Relaxed structures: R-3m RbHoO2(10-14) on Cmcm InBr(111)

3 cells of RbHoO2(10-14) on 2 of InBr(111), with [20-2-1] along [11-2]; the film is strained by +4.6% and −1.8% in the plane and −1.1% along its normal. The learned potential PET-MAD placed the film on the substrate, for up to three pairs of terminations. DFT then relaxed up to 6 Å on each side of the interface, with the rest of the substrate held and the rest of the film rigid, and the same atoms of each slab alone.

The interface (32 Br, 24 Ho, 32 In, 48 O and 24 Rb atoms), relaxed in r2SCAN+rVV10:
160
Lattice="4.8081 6.3134 0 -7.9751 6.3134 0 0 0 57.6" pbc="T T F"
In -0.895 5.521 7.139
In -2.479 11.835 7.139
Br -3.961 5.033 7.328
Br 2.43 5.033 7.328
Br -0.767 2.621 7.924
Br -2.35 8.935 7.924
In -5.613 8.527 8.069
In 0.779 8.527 8.069
In -4.048 6.339 10.135
In 2.343 6.339 10.135
Br -7.271 5.81 10.24
Br -0.88 5.81 10.24
Br -4.09 3.433 10.926
Br 2.302 3.433 10.926
In -0.879 2.876 11.049
In -2.463 9.19 11.049
In -7.313 7.157 13.311
In -0.921 7.157 13.311
Br -4.117 6.583 13.461
Br 2.275 6.583 13.461
Br -0.921 4.269 14.067
Br -2.505 10.583 14.067
In -4.117 3.695 14.217
In 2.275 3.695 14.217
In -4.088 7.966 16.403
In 2.303 7.966 16.403
Br 0.691 1.078 16.553
Br -0.892 7.392 16.553
Br -4.088 5.078 17.158
Br 2.303 5.078 17.158
In -0.893 4.504 17.308
In -2.476 10.817 17.308
In 0.72 2.461 19.494
In -0.864 8.775 19.494
Br -4.06 8.2 19.645
Br 2.332 8.2 19.645
Br -7.255 5.887 20.25
Br -0.864 5.887 20.25
In -4.06 5.313 20.4
In 2.332 5.313 20.4
In -2.447 3.27 22.586
In -4.031 9.584 22.586
Br 0.749 2.696 22.736
Br -0.835 9.009 22.736
Br -4.031 6.696 23.341
Br 2.361 6.696 23.341
In -7.227 6.121 23.492
In -0.835 6.121 23.492
In 0.753 4.082 25.653
In -0.853 10.328 25.702
Br -2.474 3.519 25.837
Br -4.085 9.863 25.753
In -4.166 7.032 26.448
Br -0.906 7.455 26.359
Br 0.615 1.171 26.533
In 2.235 6.855 26.813
In -2.324 5.335 28.467
Br 0.554 4.454 28.959
Br -4.424 8.337 29.266
In 0.444 1.451 29.409
Br -5.653 4.601 29.388
Br -2.682 2.289 29.556
In -3.799 11.072 29.861
In -0.784 8.025 29.998
Rb -0.85 5.131 32.04
O -3.265 10.681 32.011
Rb 1.838 3.237 32.135
O -0.6 8.533 32.124
Rb -3.54 7.28 32.168
O 2.066 6.403 32.494
Ho -1.006 10.761 32.476
Ho 4.243 6.536 32.617
Ho 1.652 8.546 32.556
O -0.913 2.417 32.734
O -3.59 4.513 32.71
O -6.237 6.632 32.73
O -0.979 10.791 34.681
O 4.374 6.593 34.772
Rb -1.115 7.693 34.827
O 1.701 8.717 34.754
Rb -3.786 9.818 34.833
Ho -3.481 4.65 34.947
Ho -0.813 2.575 34.977
Rb 1.525 5.619 34.961
Ho -6.125 6.768 34.959
O 1.446 2.686 35.167
O -1.226 4.788 35.163
O -3.873 6.896 35.159
O -0.753 2.65 37.236
O -3.411 4.754 37.236
O -6.069 6.858 37.236
Ho 1.527 2.794 37.458
Ho -1.131 4.898 37.458
Rb 3.934 5.948 37.458
Ho -3.79 7.003 37.458
Rb 1.275 8.053 37.458
Rb -1.383 10.157 37.458
O 1.152 5.043 37.679
O -1.507 7.147 37.679
O -4.165 9.252 37.679
O 1.565 2.895 39.749
O -1.093 4.999 39.749
O -3.752 7.104 39.749
Rb -1.215 1.985 39.972
Rb -3.874 4.089 39.972
Ho 1.186 5.144 39.972
Rb -6.532 6.194 39.972
Ho -1.472 7.248 39.972
Ho -4.13 9.353 39.972
O 3.469 5.288 40.193
O 0.811 7.393 40.193
O -1.848 9.497 40.193
O 1.224 5.245 42.264
O -1.434 7.349 42.264
O -4.093 9.454 42.264
Rb 1.102 2.23 42.486
Rb -1.556 4.335 42.486
Ho 3.504 5.389 42.486
Rb -4.214 6.439 42.486
Ho 0.845 7.494 42.486
Ho -1.813 9.598 42.486
O 3.128 7.638 42.707
O 0.47 9.743 42.707
O -2.188 11.847 42.707
O 3.542 5.491 44.778
O 0.883 7.595 44.778
O -1.775 9.7 44.778
Ho -1.645 1.426 44.999
Ho -4.303 3.53 44.999
Rb 0.762 4.58 45
Ho -6.962 5.635 44.999
Rb -1.897 6.685 45
Rb -4.555 8.789 45
O 0.638 1.571 45.221
O -2.021 3.675 45.221
O -4.679 5.779 45.221
O -1.56 1.523 47.327
O -4.219 3.627 47.327
O -6.877 5.732 47.327
Rb 3.17 4.914 47.545
Rb 0.511 7.019 47.545
Rb -2.147 9.123 47.545
Ho 0.698 1.655 47.56
Ho -1.961 3.759 47.56
Ho -4.619 5.864 47.56
O 0.344 3.942 47.719
O -2.314 6.046 47.719
O -4.973 8.151 47.719
O 0.834 1.828 49.831
O -1.825 3.933 49.831
O -4.483 6.037 49.831
Ho 0.49 4.133 49.905
Ho -2.169 6.238 49.905
Ho -4.827 8.342 49.905
O 2.702 4.197 50.139
O 0.044 6.302 50.139
O -2.615 8.406 50.139
Rb 2.858 7.281 50.387
Rb 0.2 9.386 50.387
Rb -2.459 11.49 50.387

The slab of Cmcm InBr(111) alone (32 Br and 32 In atoms), relaxed in r2SCAN+rVV10:
64
Lattice="4.8081 6.3134 0 -7.9751 6.3134 0 0 0 35.84" pbc="T T F"
In -0.895 5.521 6.658
In -2.479 11.835 6.658
Br -3.961 5.033 6.848
Br 2.43 5.033 6.848
Br -0.767 2.621 7.443
Br -2.35 8.935 7.443
In -5.613 8.527 7.589
In 0.779 8.527 7.589
In -4.048 6.339 9.655
In 2.343 6.339 9.655
Br -7.271 5.81 9.76
Br -0.88 5.81 9.76
Br -4.09 3.433 10.446
Br 2.302 3.433 10.446
In -0.879 2.876 10.568
In -2.463 9.19 10.568
In -7.313 7.157 12.831
In -0.921 7.157 12.831
Br -4.117 6.583 12.981
Br 2.275 6.583 12.981
Br -0.921 4.269 13.586
Br -2.505 10.583 13.586
In -4.117 3.695 13.736
In 2.275 3.695 13.736
In -4.088 7.966 15.922
In 2.303 7.966 15.922
Br 0.691 1.078 16.073
Br -0.892 7.392 16.073
Br -4.088 5.078 16.678
Br 2.303 5.078 16.678
In -0.893 4.504 16.828
In -2.476 10.817 16.828
In 0.72 2.461 19.014
In -0.864 8.775 19.014
Br -4.06 8.2 19.164
Br 2.332 8.2 19.164
Br -7.255 5.887 19.769
Br -0.864 5.887 19.769
In -4.06 5.313 19.92
In 2.332 5.313 19.92
In -2.447 3.27 22.105
In -4.031 9.584 22.105
Br 0.749 2.696 22.256
Br -0.835 9.009 22.256
Br -4.031 6.696 22.861
Br 2.361 6.696 22.861
In -7.227 6.121 23.011
In -0.835 6.121 23.011
In 0.702 4.086 25.266
In -0.879 10.4 25.267
Br -2.485 3.537 25.389
Br -4.069 9.854 25.388
Br 0.687 1.161 26.081
Br -0.895 7.473 26.081
In -4.1 6.938 26.185
In 2.293 6.934 26.181
In -2.528 4.748 28.246
In -4.103 11.061 28.245
Br 0.562 4.35 28.393
Br -1.018 10.66 28.393
Br -4.206 8.245 28.987
Br 2.187 8.243 28.98
In 0.736 1.456 29.182
In -0.849 7.76 29.178

The strained slab of R-3m RbHoO2(10-14) alone (24 Ho, 48 O and 24 Rb atoms), relaxed in r2SCAN+rVV10:
96
Lattice="4.8081 6.3134 0 -7.9751 6.3134 0 0 0 32" pbc="T T F"
Rb 1.845 3.251 6.935
Rb -0.824 5.341 6.936
Rb -3.48 7.447 6.937
O 2.026 6.381 7.154
O -0.634 8.486 7.155
O -3.292 10.592 7.154
Ho 4.227 6.43 7.391
Ho 1.566 8.532 7.392
Ho -1.092 10.637 7.392
O -0.938 2.408 7.453
O -3.596 4.511 7.453
O -6.254 6.616 7.453
O 4.367 6.612 9.537
O 1.708 8.716 9.538
O -0.951 10.821 9.538
Ho -0.805 2.577 9.711
Ho -3.464 4.68 9.711
Rb 1.538 5.624 9.721
Ho -6.122 6.786 9.711
Rb -1.121 7.727 9.721
Rb -3.778 9.833 9.721
O 1.447 2.699 9.922
O -1.212 4.803 9.922
O -3.87 6.907 9.922
O -0.751 2.654 12.007
O -3.409 4.759 12.007
O -6.068 6.863 12.007
Ho 1.529 2.799 12.229
Ho -1.13 4.903 12.229
Rb 3.936 5.953 12.229
Ho -3.788 7.008 12.229
Rb 1.277 8.057 12.229
Rb -1.381 10.162 12.229
O 1.153 5.048 12.45
O -1.505 7.152 12.45
O -4.163 9.257 12.45
O 1.567 2.9 14.521
O -1.092 5.004 14.521
O -3.75 7.109 14.521
Rb -1.213 1.99 14.743
Rb -3.872 4.094 14.743
Ho 1.188 5.149 14.743
Rb -6.53 6.199 14.743
Ho -1.47 7.253 14.743
Ho -4.129 9.358 14.743
O 3.471 5.293 14.964
O 0.813 7.398 14.964
O -1.846 9.502 14.964
O 1.226 5.25 17.035
O -1.433 7.354 17.035
O -4.091 9.459 17.035
Rb 1.104 2.235 17.257
Rb -1.554 4.34 17.257
Ho 3.506 5.394 17.257
Rb -4.213 6.444 17.257
Ho 0.847 7.499 17.257
Ho -1.811 9.603 17.257
O -1.678 1.33 17.478
O -4.336 3.434 17.478
O -6.995 5.539 17.478
O 3.543 5.495 19.549
O 0.885 7.6 19.549
O -1.774 9.704 19.549
Ho -1.643 1.431 19.771
Ho -4.302 3.535 19.771
Rb 0.763 4.585 19.771
Ho -6.96 5.64 19.771
Rb -1.895 6.69 19.771
Rb -4.553 8.794 19.771
O 0.639 1.575 19.992
O -2.019 3.68 19.992
O -4.677 5.784 19.992
O -1.559 1.528 22.098
O -4.217 3.632 22.098
O -6.875 5.737 22.098
Ho 0.699 1.659 22.331
Ho -1.959 3.764 22.331
Rb 3.171 4.919 22.316
Ho -4.617 5.868 22.331
Rb 0.513 7.024 22.316
Rb -2.145 9.128 22.316
O 0.346 3.947 22.49
O -2.313 6.051 22.49
O -4.971 8.156 22.49
O 0.835 1.833 24.602
O -1.823 3.938 24.602
O -4.481 6.042 24.602
Ho 0.492 4.138 24.676
Ho -2.167 6.243 24.676
Ho -4.825 8.347 24.676
O 2.704 4.202 24.91
O 0.045 6.307 24.91
O -2.613 8.411 24.91
Rb 2.86 7.286 25.158
Rb 0.201 9.391 25.158
Rb -2.457 11.495 25.158
